VTe2H (R3m)

The starting structure is a guess, made by putting other elements into a known structure and scaling its cell.

Structure relaxed by HSE06+D3 in the program VASP. Also run on that structure: TASK (VASP). Relaxed separately: r2SCAN+D3(BJ) (our DFT code) and the machine-learned potential PET-OMat-S+D3(BJ).

Computing times, on virtual CPUs of a shared AMD EPYC server
Method | k-points | One run
HSE06+D3 (VASP) | 5×5×5 | not given
r2SCAN+D3(BJ) (our DFT code) | 9×9×9 | 63 s on 1 CPU
TASK (VASP) | 9×9×9 | not given
r2SCAN (GPAW) | 9×9×9 | not given
HISS (our DFT code) | 5×5×5 | 49 s on 1 CPU
PET-OMat-S+D3(BJ) | n/a | under 1 s on 1 CPU
PBEsol+DMFT (w2dynamics) | 12×12×12 | not given
One run is the wall time to compute the 4-atom cell from scratch, at fixed geometry with those k-points, plus any analysis of its bands, orbitals and charges, which differs between methods. Semilocal runs correct the energies, forces and stresses of HSE06+D3 (VASP) and HISS (our DFT code) for a coarse k-mesh, and a single run's time leaves them out. DMFT's k-points and times are for primitive cells, which can have fewer atoms, and one run covers its bands and all the iterations of its loop.

Spin-orbit coupling is left out of the properties listed below, though the crystal holds Te. HSE06+D3 (VASP): In tests on layered crystals, this functional mostly had a layer's own lattice within 1%, but put the layers 2 to 3% too far apart. TASK is a meta-GGA for band gaps, whose exchange depends strongly on the kinetic energy density, with LDA correlation. The HSE06+D3 k-mesh is coarse, which can put its gap about 0.05 eV off.

Trigonal, R3m (No. 160, hexagonal axes), with a = 3.401 Å, c = 21.737 Å
H 3a (0, 0, 0.6669)
V 3a (0, 0, 0.0000)
Te 3a (0, 0, 0.4177), 3a (0, 0, 0.2490)

Band gap (eV): HSE06+D3 gives 1.27, r2SCAN+D3(BJ) gives 0.85, TASK gives 1.00
Formation energy (eV/atom): r2SCAN+D3(BJ) gives −0.298, PET-OMat-S+D3(BJ) gives −0.301
Volume per atom (Å³): HSE06+D3 gives 18.14, r2SCAN+D3(BJ) gives 18.54, PET-OMat-S+D3(BJ) gives 17.41
Bulk modulus (GPa): PET-OMat-S+D3(BJ) gives 59
Harmonic-mean electron mass (m_e): HSE06+D3 gives 0.578, r2SCAN+D3(BJ) gives 0.663, TASK gives 0.665
Harmonic-mean hole mass (m_e): TASK gives 0.46
Shear modulus (GPa): PET-OMat-S+D3(BJ) gives 35
Highest TO phonon at Γ (cm⁻¹): PET-OMat-S+D3(BJ) gives 844

In HSE06+D3 the gap is indirect; the conduction edge is mainly V d. The hybrid HISS in our DFT code disagrees on the harmonic-mean hole mass, giving 0.90 m_e. Dynamical mean-field theory (PBEsol+DMFT in w2dynamics; U = 4.9 eV and J = 0.64 eV on V d; a static U of 2 eV on Te p) describes the paramagnet at 600 K. Such results depend on U and J, and a gap is typically 0.6 eV off. The paramagnet is an insulator, whose states are 44% V d just below the gap and 80% just above. It has a gap of about 0.6 eV and no large unscreened d moment.

At 0 K, rVV10 in our DFT code finds no imaginary vibration at the zone centre.